Relaxed point defects in AgCuHgGeTe4 (I-4)

Each is one defect in a periodic cell, named by the atoms that it adds and removes. Nearby atoms may have rearranged, and its site needn't be the most stable one. Unless it was free, the lattice is the bulk crystal's, which may come from another functional.

One interstitial O atom (Ag6Cu6Ge6Hg6OTe24, charge -2), loosely relaxed in r2SCAN:
49
Lattice="-9.488 3.1627 -6.0769 -3.1627 9.488 6.0769 3.1627 9.488 -6.0769" pbc="T T T"
Ge -3.188 12.618 -9.121
Hg -6.36 15.768 -9.143
Hg -6.505 9.365 -9.028
Te -4.839 11.229 -7.585
Te -8.039 14.14 -7.487
Te -8.016 7.754 -7.154
Cu -6.427 12.679 -6.164
Ag -3.236 9.537 -6.114
Ag 2.98 9.601 -6.077
Cu -0.016 12.56 -6.134
Ag -3.231 15.811 -6.089
Cu -6.299 6.31 -6.008
Ag -9.512 15.904 -5.892
Te -7.733 4.678 -4.65
Te -4.957 14.183 -4.666
Te -4.887 7.904 -4.591
Te 1.309 7.948 -4.62
Te -7.72 11.085 -4.583
Te -1.46 11.053 -4.646
Te -7.571 17.395 -4.621
Ge -6.275 15.813 -3.07
Hg -3.145 6.234 -2.999
Ge -6.312 9.481 -3.038
Ge -0.042 9.508 -3.05
Hg -3.136 12.688 -3.039
Ge -0.058 15.814 -3.035
Hg -9.555 12.622 -2.929
Te -1.461 1.954 -1.549
Te -7.93 8.112 -1.472
Te -4.789 17.282 -1.471
Te -4.809 4.531 -1.395
Te -1.629 8.107 -1.434
Te -4.798 10.925 -1.421
Te -7.903 14.45 -1.45
Te -1.615 14.464 -1.429
Te -11.19 10.892 -1.342
Cu -3.293 9.448 -0.02
Cu -9.47 9.549 -0.024
Ag -6.377 12.681 0.032
Cu -3.274 15.882 -0.043
Ag -0.142 6.462 0.184
Te -1.874 4.725 1.444
Te -1.788 10.91 1.425
Te -4.588 14.245 1.398
Te -4.644 7.869 1.454
Te -8.083 11.081 1.471
O -1.231 14.101 1.764
Ge -2.477 13.174 2.638
Hg -6.185 9.614 3.245

One interstitial O atom (Ag6Cu6Ge6Hg6OTe24), loosely relaxed in r2SCAN:
49
Lattice="-9.488 3.1627 -6.0769 -3.1627 9.488 6.0769 3.1627 9.488 -6.0769" pbc="T T T"
Hg -6.372 9.396 -9.205
Hg -6.367 15.843 -9.033
Te -4.623 11.04 -7.654
Te -7.975 7.784 -7.48
Te -7.877 13.963 -7.493
Cu -6.193 12.462 -6.295
Cu -6.509 6.394 -5.957
Ag -3.101 9.4 -6
Ag -9.483 9.595 -6.002
Te -4.661 13.985 -5.003
Te 1.423 7.874 -4.701
Te -1.265 10.968 -4.695
Te -7.714 17.34 -4.711
Te -7.799 4.702 -4.568
Te -4.967 7.924 -4.615
Te -7.653 11.139 -4.647
O -5.95 14.409 -3.575
Hg -3.019 12.595 -3.191
Ge -6.311 3.125 -3.078
Ge 0.066 9.418 -3.062
Hg -3.131 6.333 -3.047
Ge -6.294 9.558 -3.043
Hg -9.391 12.747 -2.997
Ge -6.543 15.937 -2.838
Te -1.524 1.762 -1.469
Te -4.733 4.523 -1.453
Te -11.053 10.913 -1.481
Te -4.718 10.991 -1.478
Te -1.544 14.394 -1.49
Te -4.706 17.215 -1.476
Te -7.869 8.144 -1.449
Te -1.572 8.119 -1.449
Te -8.021 14.507 -1.222
Ag -6.233 6.405 -0.092
Cu -3.161 15.775 -0.051
Cu -3.103 3.161 -0.042
Cu -9.511 9.512 -0.034
Cu -3.181 9.558 -0.048
Ag -12.628 12.633 -0.029
Ag 0.006 12.604 -0.04
Ag -6.315 12.687 -0.012
Te -1.747 4.769 1.417
Te -4.514 7.918 1.408
Te -8.079 11.089 1.376
Te -1.747 11.087 1.44
Te -4.537 14.212 1.426
Ge -3.139 6.332 3.012
Hg -6.298 9.523 2.99
Ge -3.131 12.665 3.025

One interstitial O atom (Ag6Cu6Ge6Hg6OTe24, charge -1, atomic moments summing to 0.8 μB), loosely relaxed in r2SCAN:
49
Lattice="-9.488 3.1627 -6.0769 -3.1627 9.488 6.0769 3.1627 9.488 -6.0769" pbc="T T T"
Hg -6.426 9.33 -9.099
Ge -3.203 12.652 -9.107
Hg -6.377 15.795 -9.135
Te -4.837 11.247 -7.578
Te -8.025 14.135 -7.42
Te -7.963 7.771 -7.232
Ag -3.241 9.521 -6.117
Ag 2.966 9.593 -6.124
Cu -0.016 12.564 -6.105
Cu -6.392 12.66 -6.097
Ag -3.199 15.801 -6.088
Cu -6.321 6.292 -5.996
Te -7.775 4.688 -4.648
Te -4.906 7.907 -4.605
Te 1.346 7.98 -4.567
Te -1.463 11.048 -4.644
Te -7.734 11.065 -4.579
Te -4.944 14.21 -4.648
Te -7.572 17.371 -4.642
Hg -3.158 6.252 -3.03
Ge -6.315 9.478 -3.033
Ge -0.061 9.531 -3.011
Hg -3.131 12.692 -3.034
Ge -6.275 15.817 -3.039
Ge -0.057 15.844 -3.039
Hg -9.53 12.609 -2.922
Te -1.467 1.973 -1.556
Te -7.915 8.107 -1.455
Te -4.77 17.286 -1.457
Te -4.782 4.537 -1.404
Te -1.624 8.079 -1.437
Te -4.793 10.926 -1.428
Te -7.904 14.447 -1.433
Te -1.633 14.507 -1.434
Te -11.183 10.897 -1.33
Cu -3.298 9.41 -0.051
Cu -9.467 9.542 -0.022
Ag -6.384 12.658 0.018
Cu -3.249 15.921 0.032
Ag -0.105 6.415 0.136
Ag -0.097 12.699 0.171
Te -1.868 4.743 1.445
Te -4.595 14.241 1.383
Te -4.663 7.896 1.466
Te -1.835 10.864 1.457
Te -8.116 11.103 1.473
O -1.227 14.049 1.674
Ge -2.485 13.17 2.597
Hg -6.223 9.654 3.238
